Relaxed point defects in ZrNbAl6 (P4/mmm)

Each is one defect in a periodic cell, named by the atoms that it adds and removes. Nearby atoms may have rearranged, and its site needn't be the most stable one. Unless it was free, the lattice is the bulk crystal's, which may come from another functional.

One interstitial H atom (Al24HNb4Zr4), relaxed in r2SCAN with the lattice free:
33
Lattice="7.7906 0 0 -3.8953 -3.8953 8.7687 -15.5812 -15.5812 17.5375" pbc="T T T"
Al 0.002 -1.939 2.238
Al 3.898 -1.936 2.245
Al 3.898 -3.886 4.375
Al 0.002 -5.772 6.51
Al -1.962 -3.886 6.532
Al 1.967 -3.886 6.532
Zr -3.893 -7.782 8.768
Zr 0.002 -7.782 8.77
Al -1.948 -5.831 8.778
Al 1.953 -5.831 8.778
Al -7.788 -9.732 11.013
Al -3.893 -9.729 11.007
Al -5.838 -7.782 11.013
Al -1.948 -7.782 11.013
Al -3.893 -7.782 13.107
Nb -5.838 -9.732 13.165
Nb -1.948 -9.732 13.165
Al -9.674 -11.677 15.279
Al -5.903 -11.677 15.279
Al -7.788 -9.712 15.301
H -3.893 -11.677 15.597
Zr -11.684 -15.572 17.537
Zr -7.788 -15.572 17.545
Al -9.733 -13.627 17.547
Al -5.843 -13.627 17.547
Al -13.631 -15.572 19.775
Al -9.736 -15.572 19.775
Al -7.788 -15.572 21.837
Nb -13.634 -17.517 21.933
Nb -9.733 -17.517 21.933
Al -11.684 -15.572 21.876
Al -15.579 -17.582 24.048
Al -11.684 -17.537 24.07

One interstitial C atom (Al48CNb8Zr8), relaxed in r2SCAN with the lattice free:
65
Lattice="-7.8427 -7.7748 0 0 7.7748 -8.7632 15.6853 15.5497 -17.5264" pbc="T T T"
Zr 11.771 19.442 -26.283
Al 13.741 19.443 -24.051
Al 7.849 13.604 -24.05
Al 3.974 11.69 -21.902
Al 7.849 11.67 -21.902
Nb 9.812 13.615 -21.902
Al 7.849 15.473 -21.902
Nb 9.905 17.493 -21.902
Al 5.898 11.669 -19.753
Al 7.849 13.604 -19.754
Al 9.848 15.539 -19.743
Al 11.804 17.493 -19.749
Zr 7.849 7.782 -17.498
Al 1.979 9.718 -17.5
Al 5.877 9.718 -17.541
Zr 3.928 11.667 -17.52
Zr 7.849 11.655 -17.498
Al 5.892 13.606 -17.52
Al 9.807 13.606 -17.52
Zr 11.771 15.545 -17.52
Al 0.007 5.833 -15.287
Al 3.928 5.831 -15.285
Al 1.958 7.768 -15.288
Al 5.851 7.764 -15.298
Al 3.895 9.718 -15.292
Al 7.849 9.719 -15.32
Al 5.851 11.673 -15.298
Al 9.848 11.673 -15.298
Al 0.007 3.964 -13.139
Nb -1.956 5.822 -13.139
Nb 1.969 5.822 -13.139
Nb 5.887 5.841 -13.139
Al 3.882 7.747 -13.139
Al 0.007 7.767 -13.139
Nb 5.794 9.719 -13.139
C 7.849 9.719 -13.139
Al -1.992 3.898 -10.979
Al 2.006 3.898 -10.979
Al 0.007 5.833 -10.991
Al 3.928 5.831 -10.993
Al 1.958 7.768 -10.99
Al 5.851 7.764 -10.979
Al 3.895 9.718 -10.986
Al 7.849 9.719 -10.957
Al -5.863 1.944 -8.778
Zr 0.007 3.881 -8.779
Al -1.951 5.831 -8.757
Al 1.965 5.831 -8.757
Zr 3.928 7.77 -8.757
Zr 7.849 7.782 -8.779
Al -1.966 1.944 -8.737
Al -3.915 -1.944 -6.522
Al -5.837 -0.01 -6.535
Al -1.944 -0.006 -6.524
Al -3.881 1.944 -6.528
Al 0.007 1.944 -6.522
Al 1.958 3.894 -6.524
Al -3.961 -3.86 -4.375
Al -3.868 -0.028 -4.375
Nb -1.943 1.944 -4.375
Nb 1.956 1.944 -4.375
Al -5.885 -3.881 -2.226
Al -3.915 -1.944 -2.229
Al -1.944 -0.006 -2.226
Al 0.007 1.944 -2.229

One interstitial O atom (Al48Nb8OZr8), relaxed in r2SCAN with the lattice free:
65
Lattice="-7.779 -7.779 0 7.7789 0 -8.8222 15.5579 -15.5579 -17.6444" pbc="T T T"
Nb 13.619 -21.379 -22.063
Nb 17.517 -17.497 -22.074
Al 15.569 -17.505 -19.954
Al 13.613 -15.549 -19.954
Al 17.524 -15.549 -19.954
Al 15.569 -13.594 -19.954
Al 11.677 -21.379 -19.917
Al 13.619 -19.437 -19.917
Al 11.681 -17.499 -19.917
Al 17.519 -11.662 -19.917
Zr 15.569 -15.549 -17.755
Al 9.744 -21.374 -17.675
Zr 11.679 -19.439 -17.665
Al 13.614 -17.504 -17.675
Al 13.614 -13.595 -17.675
Zr 7.79 -19.468 -17.647
Al 9.736 -17.496 -17.649
Zr 7.79 -15.549 -17.644
Zr 11.708 -15.549 -17.647
Al 5.834 -19.439 -15.401
Al 7.79 -17.506 -15.406
Al 5.833 -15.549 -15.406
Al 9.747 -15.549 -15.406
Al 7.79 -13.593 -15.406
Al 11.68 -13.594 -15.401
Al 9.746 -11.659 -15.401
Al 11.679 -9.726 -15.401
Nb 5.842 -17.497 -13.251
Al 7.79 -15.549 -13.258
Nb 5.842 -13.601 -13.251
Nb 9.738 -13.601 -13.251
Al 11.679 -11.66 -13.251
Al 3.907 -15.549 -13.212
Al 7.79 -11.667 -13.212
Nb 9.739 -9.72 -13.24
Al 7.79 -7.77 -13.078
Al 3.902 -13.6 -11.094
Al 5.84 -11.662 -11.094
Al 3.898 -9.72 -11.094
Al 7.79 -9.728 -11.061
Al 5.833 -7.77 -11.061
Al 9.747 -7.77 -11.061
Al 7.79 -5.813 -11.061
Al 9.74 -3.879 -11.094
Al 1.965 -9.725 -8.852
Al 1.958 -13.603 -8.827
Zr 3.9 -11.66 -8.843
Zr 0.011 -11.631 -8.824
Al 5.843 -9.717 -8.827
Zr 3.871 -7.77 -8.824
Al 5.843 -5.824 -8.827
O 0.011 -7.77 -6.824
Al -1.945 -11.659 -6.579
Al 3.9 -5.815 -6.579
Al 1.967 -3.881 -6.579
Al 3.901 -1.947 -6.579
Al 0.011 -9.761 -6.505
Al -1.979 -7.77 -6.505
Al 2.001 -7.77 -6.505
Al 0.011 -5.78 -6.505
Nb -1.938 -9.72 -4.418
Al -3.885 -7.77 -4.39
Nb 1.96 -5.821 -4.418
Al 0.011 -3.874 -4.39
Al 3.9 -3.881 -4.428

One interstitial N atom (Al48NNb8Zr8), relaxed in r2SCAN with the lattice free:
65
Lattice="-7.7809 -7.7809 0 7.7809 0 -8.8119 15.5617 -15.5617 -17.6237" pbc="T T T"
Nb 13.607 -21.377 -22.009
Al 11.678 -19.448 -22.019
Nb 13.624 -17.502 -22.021
Nb 17.513 -13.613 -22.021
Al 11.678 -21.391 -19.873
Al 13.621 -19.448 -19.873
Al 11.678 -17.505 -19.873
Al 15.568 -17.519 -19.905
Al 13.607 -15.557 -19.905
Al 17.53 -15.557 -19.905
Al 15.568 -13.596 -19.905
Al 17.516 -11.667 -19.873
Al 9.748 -21.378 -17.666
Al 13.608 -17.518 -17.666
Al 13.608 -13.597 -17.666
Zr 7.788 -19.474 -17.607
Al 9.732 -17.502 -17.619
Zr 7.788 -15.557 -17.611
Zr 11.704 -15.557 -17.607
Al 9.732 -13.613 -17.619
Al 13.624 -9.721 -17.619
Al 5.831 -19.451 -15.361
Al 7.788 -17.513 -15.369
Al 5.832 -15.557 -15.369
Al 9.743 -15.557 -15.369
Al 7.788 -13.602 -15.369
Al 11.681 -13.601 -15.361
Al 9.744 -11.664 -15.361
Al 11.675 -9.733 -15.361
Al 3.899 -15.557 -13.179
Al 7.788 -15.557 -13.224
Nb 5.843 -13.613 -13.209
Al 3.897 -11.667 -13.207
Al 7.788 -11.669 -13.179
Nb 5.827 -9.738 -13.197
Nb 9.749 -9.738 -13.197
Nb 9.749 -5.816 -13.197
Al 3.897 -13.61 -11.061
Al 5.84 -11.667 -11.061
Al 3.897 -9.724 -11.061
Al 7.788 -9.712 -11.056
Al 5.852 -7.777 -11.056
Al 9.723 -7.777 -11.056
Al 7.788 -5.841 -11.056
Al 9.735 -3.887 -11.061
Al 1.967 -9.737 -8.854
Zr 3.897 -11.667 -8.813
Zr 0.007 -11.641 -8.796
Zr 0.007 -7.777 -8.806
Zr 3.871 -7.777 -8.796
Al 5.843 -5.832 -8.807
N 0.007 -7.777 -6.703
Al -1.949 -11.664 -6.549
Al 0.007 -9.772 -6.506
Al -1.989 -7.777 -6.506
Al 2.002 -7.777 -6.506
Al 0.007 -5.781 -6.506
Al 3.894 -5.82 -6.549
Al 1.963 -3.889 -6.549
Al 3.9 -1.952 -6.549
Al 0.007 -7.777 -4.53
Al -3.886 -7.777 -4.367
Al 0.007 -3.884 -4.367
Nb 1.951 -1.94 -4.397
Zr -3.884 -3.886 -0.001

One interstitial F atom (Al48FNb8Zr8), relaxed in r2SCAN with the lattice free:
65
Lattice="7.7979 -7.7979 -0.0115 0.0133 7.7983 -8.8128 15.636 15.6102 -17.6371" pbc="T T T"
Al 17.579 19.481 -24.219
Al 15.596 21.395 -24.223
Nb 21.488 13.65 -22.067
Al 19.54 15.598 -22.09
Nb 17.588 17.549 -22.075
Al 15.639 19.498 -22.05
Al 19.527 11.718 -21.96
Al 17.565 11.703 -19.912
Al 21.487 11.704 -19.915
Al 15.631 13.648 -19.917
Al 19.528 13.649 -19.929
Al 13.687 15.596 -19.893
Al 17.59 15.575 -19.948
Al 11.728 17.56 -19.879
Al 15.618 17.55 -19.935
Al 17.575 9.751 -17.66
Zr 15.627 11.698 -17.667
Zr 19.528 11.704 -17.662
Al 13.675 13.65 -17.667
Zr 15.629 15.599 -17.667
Al 13.668 9.754 -17.606
Al 21.481 9.754 -17.648
Zr 11.725 15.6 -17.647
Al 19.525 5.833 -15.41
Al 13.805 7.762 -15.371
Al 17.576 7.795 -15.406
Al 15.643 9.76 -15.407
Al 9.756 11.681 -15.41
Al 13.729 11.743 -15.41
Al 7.848 13.622 -15.4
Al 11.81 10.017 -15.308
Nb 17.571 5.846 -13.262
Nb 13.657 5.857 -13.272
Nb 13.668 9.746 -13.269
Al 15.637 7.792 -13.236
Nb 9.733 9.781 -13.2
Al 7.808 11.706 -13.239
Al 7.797 7.799 -13.136
Al 11.713 7.801 -13.091
Al 9.762 3.909 -11.123
Al 13.664 3.896 -11.105
Al 7.811 5.839 -11.09
Al 11.716 5.84 -11.081
Al 5.865 7.798 -11.104
Al 9.753 7.799 -11.067
Al 3.939 9.736 -11.124
Al 7.812 9.76 -11.087
Al 9.734 1.969 -9.096
Zr 7.8 3.903 -8.862
Zr 11.713 3.898 -8.854
Zr 3.922 7.781 -8.929
Al 1.949 5.846 -8.782
Al 5.856 5.846 -8.831
Al 9.761 5.844 -8.824
Zr 7.81 7.797 -8.838
F 11.141 0.561 -6.91
Al 5.87 -0.011 -6.586
Al 3.908 1.938 -6.582
Al 7.82 1.96 -6.597
Al 5.879 3.868 -6.587
Al 9.483 -0.094 -6.495
Al 3.941 5.708 -6.547
Nb 9.755 -1.952 -4.456
Nb 5.857 1.943 -4.437
Al 3.911 3.877 -4.411

One interstitial He atom (Al48HeNb8Zr8), relaxed in r2SCAN with the lattice free:
65
Lattice="-7.7909 -7.7909 0 0 -7.7909 -8.8236 15.5819 -15.5818 -17.6472" pbc="T T T"
Nb 5.854 -25.333 -22.044
Nb 9.75 -21.438 -22.043
Al 7.723 -21.438 -19.952
Al 9.75 -19.411 -19.952
Al 3.917 -25.329 -19.889
Al 7.792 -25.338 -19.889
Al 5.85 -23.396 -19.889
Al 13.65 -19.48 -19.89
Al 9.75 -21.438 -18.268
Al 5.859 -21.438 -17.629
Zr 3.906 -19.49 -17.635
Zr 7.804 -19.493 -17.647
Al 5.854 -17.542 -17.644
Al 9.75 -17.547 -17.629
Zr 7.802 -15.595 -17.635
Zr 11.697 -15.595 -17.635
Al 1.959 -19.492 -15.382
Al 5.849 -19.478 -15.38
Al 3.919 -17.548 -15.38
Al 7.79 -17.537 -15.38
Al 5.86 -15.607 -15.38
Al 9.75 -15.592 -15.382
Al 7.804 -13.647 -15.382
Al 11.695 -13.647 -15.382
Al 0.005 -19.484 -13.254
Al 3.912 -19.484 -13.254
Al 7.796 -15.601 -13.254
Nb -1.937 -17.542 -13.22
Nb 1.959 -17.55 -13.224
Al 0.008 -15.598 -13.214
Al 3.909 -15.598 -13.214
Nb 1.959 -13.647 -13.225
Nb 5.861 -13.647 -13.224
Al 3.909 -11.696 -13.214
Al -3.874 -17.547 -11.066
Al 0.001 -17.538 -11.066
Al -1.932 -15.605 -11.066
Al 1.959 -15.597 -11.065
Al 0.009 -13.647 -11.065
Al 3.909 -13.647 -11.065
Al 1.959 -11.697 -11.065
Al 5.85 -11.689 -11.066
Al -1.942 -13.647 -8.805
Al 1.959 -13.647 -8.844
Zr -3.887 -11.702 -8.824
Zr 0.011 -11.699 -8.811
Al -1.937 -9.752 -8.82
Al 1.959 -9.747 -8.805
Zr 0.013 -7.801 -8.823
Zr 3.904 -7.801 -8.823
He -5.832 -13.647 -7.488
Al -1.931 -11.687 -6.557
Al -0.001 -9.757 -6.557
Al -3.872 -9.746 -6.557
Al -1.942 -7.816 -6.557
Al -5.832 -11.621 -6.505
Al 1.959 -7.882 -6.505
Al -0.067 -5.856 -6.505
Al 3.984 -5.856 -6.505
Nb -5.832 -9.744 -4.4
Al -3.879 -7.81 -4.43
Nb -1.944 -5.856 -4.4
Al 0.008 -3.905 -4.39
Al -5.832 -7.883 -2.305
Al -3.805 -5.856 -2.305
